Relaxed structures: P21/c LaTaO4(001) on Fd-3m La2Hf2O7(110)

2 cells of LaTaO4(001) on 1 of La2Hf2O7(110), with [100] along [1-10]; the film is strained by −0.3% and −3.5% in the plane and +2.5% along its normal. The learned potential PET-MAD placed the film on the substrate, for up to three pairs of terminations. DFT then relaxed up to 6 Å on each side of the interface, with the rest of the substrate held and the rest of the film rigid, and the same atoms of each slab alone.

The interface (20 Hf, 40 La, 150 O and 20 Ta atoms), relaxed in r2SCAN+rVV10:
230
Lattice="7.5917 0 0 0 10.7363 0 0 0 53.76" pbc="T T F"
O 1.687 8.109 7.219
O 5.905 8.106 7.223
La 3.79 9.571 7.428
Hf 7.59 9.229 7.562
O 1.476 0.012 7.779
O 6.118 0.011 7.778
O 3.797 0.723 9.057
La 1.924 6.697 9.19
La 5.668 6.697 9.189
O 3.793 8.301 9.246
O 0 2.124 9.31
O 3.796 5.185 9.299
O 0.001 5.505 9.327
Hf 1.805 1.203 9.38
Hf 5.788 1.2 9.38
O 0.002 8.545 9.374
O 2.256 2.701 10.745
O 5.335 2.703 10.742
O 1.581 10.7 10.882
O 6.01 10.699 10.884
La 7.59 4.045 11.045
Hf 3.795 4.097 11.071
Hf 0 9.323 11.272
La 3.795 9.255 11.286
O 2.236 5.364 11.568
O 5.355 5.362 11.57
O 1.579 8.074 11.558
O 6.014 8.072 11.556
O 3.796 0 13.091
La 1.898 1.342 13.091
La 5.694 1.342 13.091
O 0 2.684 13.091
O 3.796 3.165 13.091
O 0 5.849 13.091
Hf 1.898 6.71 13.091
Hf 5.694 6.71 13.091
O 3.796 7.572 13.091
O 0 10.256 13.091
O 2.238 5.368 14.649
O 5.354 5.368 14.649
O 1.558 8.052 14.649
O 6.034 8.052 14.649
La 0 4.026 14.989
Hf 3.796 4.026 14.989
Hf 0 9.394 14.989
La 3.796 9.394 14.989
O 1.558 0 15.329
O 6.034 0 15.329
O 2.238 2.684 15.329
O 5.354 2.684 15.329
O 3.796 0.481 16.887
Hf 1.898 1.342 16.887
Hf 5.694 1.342 16.887
O 0 2.203 16.887
O 3.796 4.887 16.887
O 0 5.368 16.887
La 1.898 6.71 16.887
La 5.694 6.71 16.887
O 3.796 8.052 16.887
O 0 8.533 16.887
O 1.558 0 18.445
O 6.034 0 18.445
O 2.238 2.684 18.445
O 5.354 2.684 18.445
La 0 4.026 18.785
Hf 3.796 4.026 18.785
Hf 0 9.394 18.785
La 3.796 9.394 18.785
O 2.238 5.368 19.125
O 5.354 5.368 19.125
O 1.558 8.052 19.125
O 6.034 8.052 19.125
La 1.913 1.403 20.65
O 0 5.857 20.645
O 3.79 0.023 20.676
La 5.663 1.421 20.674
O 0 2.718 20.723
O 3.803 3.18 20.709
Hf 1.883 6.671 20.659
Hf 5.707 6.665 20.675
O 3.793 7.556 20.678
O 0.024 10.278 20.707
O 2.244 5.349 22.188
O 5.37 5.352 22.225
O 1.546 8.045 22.226
O 6.051 8.07 22.154
La 3.858 9.225 22.479
Hf 7.568 9.321 22.547
Hf 3.813 4.112 22.717
La 7.563 4.048 22.763
O 5.96 10.716 22.897
O 2.226 2.716 22.978
O 5.365 2.711 23.006
O 1.627 10.665 22.995
Hf 5.766 1.225 24.395
Hf 1.861 1.294 24.35
La 1.934 6.765 24.373
O 0.004 2.117 24.53
O 3.777 5.153 24.467
O 0.014 5.52 24.464
O 3.931 8.265 24.495
O 7.46 8.559 24.465
La 5.637 6.647 24.729
O 3.801 1.01 24.865
O 6.098 10.622 25.907
O 1.506 0.262 26.171
O 1.777 8.113 26.3
Hf 0.18 9.505 26.251
La 3.859 9.626 26.585
O 5.568 7.711 27.015
O 0.45 4.016 28.148
O 0.172 9.15 28.169
La 1.523 1.903 28.336
O 3.923 0.395 28.443
La 1.526 7.052 28.419
O 3.848 5.868 28.547
O 3.452 8.416 28.655
O 3.583 2.893 28.825
Ta 5.104 7.213 28.83
O 6.73 0.861 29.014
O 6.724 6.218 29.226
Ta 5.016 1.695 29.328
O 5.838 3.41 29.918
Ta 7.501 4.439 29.916
O 5.706 8.904 29.876
Ta 7.42 9.837 30.012
O 1.429 0.315 30.089
O 1.466 5.669 30.272
O 1.178 3.05 30.408
O 1.097 8.453 30.425
La 3.462 4.513 30.605
La 3.339 9.707 30.648
O 4.623 6.681 31.005
O 4.667 1.102 31.058
O 7.134 4.741 31.946
O 7.107 10.204 31.895
La 0.771 1.629 32.229
La 0.713 6.91 32.252
O 3.174 3.015 32.528
O 3.12 8.387 32.575
O 2.739 0.416 32.733
O 2.744 5.763 32.752
Ta 4.329 6.941 32.873
Ta 4.309 1.593 33.034
O 5.997 2.509 33.106
O 6 7.93 33.111
O 5.06 5.263 33.745
O 5.06 10.631 33.745
Ta 6.713 4.25 33.941
Ta 6.713 9.618 33.941
O 0.72 3.071 34.099
O 0.72 8.44 34.099
O 0.344 0.293 34.281
O 0.344 5.661 34.281
La 2.676 4.295 34.603
La 2.676 9.663 34.603
O 3.92 2.105 34.956
O 3.92 7.473 34.956
O 6.363 3.93 35.807
O 6.363 9.299 35.807
La 0.013 1.744 36.156
La 0.013 7.112 36.156
O 2.336 0.377 36.476
O 2.336 5.745 36.476
O 1.969 2.969 36.655
O 1.969 8.337 36.655
Ta 3.566 1.784 36.819
Ta 3.566 7.152 36.819
O 5.218 0.773 37.018
O 5.218 6.141 37.018
O 4.269 3.471 37.658
O 4.269 8.839 37.658
Ta 5.927 4.455 37.858
Ta 5.927 9.823 37.858
O 7.524 0.276 38.018
O 7.524 5.644 38.018
O 7.182 3.059 38.205
O 7.182 8.428 38.205
La 1.894 4.443 38.524
La 1.894 9.811 38.524
O 3.162 1.238 38.873
O 3.162 6.606 38.873
O 5.573 4.796 39.719
O 5.573 10.164 39.719
La 6.841 1.592 40.069
La 6.841 6.96 40.069
O 1.572 2.982 40.394
O 1.572 8.35 40.394
O 1.21 0.397 40.575
O 1.21 5.765 40.575
Ta 2.815 1.578 40.736
Ta 2.815 6.946 40.736
O 4.472 2.564 40.934
O 4.472 7.933 40.934
O 3.531 5.213 41.544
O 3.531 10.581 41.544
Ta 5.212 4.271 41.645
Ta 5.212 9.639 41.645
O 6.788 3.104 41.917
O 6.788 8.472 41.917
O 6.36 0.329 42.111
O 6.36 5.697 42.111
La 1.244 4.252 42.45
La 1.244 9.621 42.45
O 2.369 2.089 42.733
O 2.369 7.457 42.733
O 4.824 3.837 43.582
O 4.824 9.205 43.582
La 6.199 1.746 44.047
La 6.199 7.114 44.047
O 0.777 0.383 44.285
O 0.777 5.751 44.285
O 0.534 3.04 44.519
O 0.534 8.408 44.519
O 3.747 0.811 44.72
O 3.747 6.179 44.72
Ta 2.066 1.753 44.836
Ta 2.066 7.121 44.836
Ta 4.535 4.38 45.356
Ta 4.535 9.748 45.356
O 2.809 3.585 45.681
O 2.809 8.953 45.681
O 5.969 0.227 45.862
O 5.969 5.595 45.862
O 5.671 3.091 46.049
O 5.671 8.459 46.049
La 0.392 4.522 46.282
La 0.392 9.89 46.282
O 1.579 1.2 46.555
O 1.579 6.568 46.555

The strained slab of P21/c LaTaO4(001) alone (20 La, 80 O and 20 Ta atoms), relaxed in r2SCAN+rVV10:
120
Lattice="7.5917 0 0 0 10.7363 0 0 0 32" pbc="T T F"
O 0.338 3.855 6.78
O 0.339 9.225 6.781
La 1.549 1.838 7.059
La 1.548 7.208 7.06
O 3.837 0.412 7.291
O 3.836 5.78 7.291
O 3.55 2.914 7.462
O 3.55 8.283 7.463
O 6.707 0.885 7.662
O 6.707 6.253 7.661
Ta 4.987 1.693 7.983
Ta 4.987 7.061 7.983
Ta 7.449 4.427 8.501
Ta 7.449 9.796 8.502
O 5.766 3.482 8.623
O 5.766 8.85 8.623
O 1.385 0.349 8.817
O 1.385 5.717 8.816
O 1.149 3.073 9.065
O 1.149 8.441 9.066
La 3.319 4.427 9.285
La 3.32 9.795 9.285
O 4.699 1.148 9.754
O 4.699 6.516 9.754
O 7.141 4.766 10.599
O 7.141 10.135 10.598
La 0.671 1.562 10.887
La 0.671 6.929 10.887
O 3.163 3.023 11.221
O 3.164 8.391 11.221
O 2.723 0.422 11.415
O 2.723 5.791 11.414
Ta 4.297 1.585 11.694
Ta 4.297 6.953 11.694
O 5.986 2.513 11.805
O 5.986 7.882 11.805
O 5.057 5.258 12.409
O 5.057 10.627 12.409
Ta 6.71 4.245 12.605
Ta 6.71 9.613 12.605
O 0.716 3.067 12.763
O 0.716 8.435 12.763
O 0.341 0.289 12.945
O 0.341 5.657 12.945
La 2.672 4.29 13.267
La 2.672 9.658 13.267
O 3.916 2.1 13.62
O 3.916 7.468 13.62
O 6.359 3.926 14.471
O 6.359 9.294 14.471
La 0.009 1.74 14.821
La 0.009 7.108 14.821
O 2.332 0.372 15.14
O 2.332 5.74 15.14
O 1.965 2.964 15.319
O 1.965 8.332 15.319
Ta 3.562 1.779 15.483
Ta 3.562 7.147 15.483
O 5.214 0.768 15.683
O 5.214 6.137 15.683
O 4.266 3.467 16.322
O 4.266 8.835 16.322
Ta 5.923 4.451 16.523
Ta 5.923 9.819 16.523
O 7.521 0.271 16.683
O 7.521 5.639 16.683
O 7.179 3.055 16.869
O 7.179 8.423 16.869
La 1.89 4.439 17.188
La 1.89 9.807 17.188
O 3.158 1.234 17.538
O 3.158 6.602 17.538
O 5.569 4.792 18.383
O 5.569 10.16 18.383
La 6.837 1.588 18.733
La 6.837 6.956 18.733
O 1.568 2.978 19.058
O 1.568 8.346 19.058
O 1.206 0.393 19.239
O 1.206 5.761 19.239
Ta 2.811 1.573 19.401
Ta 2.811 6.941 19.401
O 4.469 2.56 19.598
O 4.469 7.928 19.598
O 3.527 5.208 20.208
O 3.527 10.577 20.208
Ta 5.209 4.266 20.31
Ta 5.209 9.635 20.31
O 6.784 3.1 20.581
O 6.784 8.468 20.581
O 6.356 0.324 20.775
O 6.356 5.692 20.775
La 1.24 4.248 21.114
La 1.24 9.616 21.114
O 2.365 2.085 21.397
O 2.365 7.453 21.397
O 4.821 3.832 22.246
O 4.821 9.2 22.246
La 6.195 1.742 22.711
La 6.195 7.11 22.711
O 0.773 0.378 22.949
O 0.773 5.746 22.949
O 0.53 3.036 23.183
O 0.53 8.404 23.183
O 3.744 0.806 23.384
O 3.744 6.174 23.384
Ta 2.062 1.749 23.5
Ta 2.062 7.117 23.5
Ta 4.531 4.375 24.02
Ta 4.531 9.743 24.02
O 2.805 3.581 24.345
O 2.805 8.949 24.345
O 5.965 0.222 24.526
O 5.965 5.59 24.526
O 5.668 3.087 24.713
O 5.668 8.455 24.713
La 0.389 4.518 24.946
La 0.389 9.886 24.946
O 1.576 1.196 25.219
O 1.576 6.564 25.219
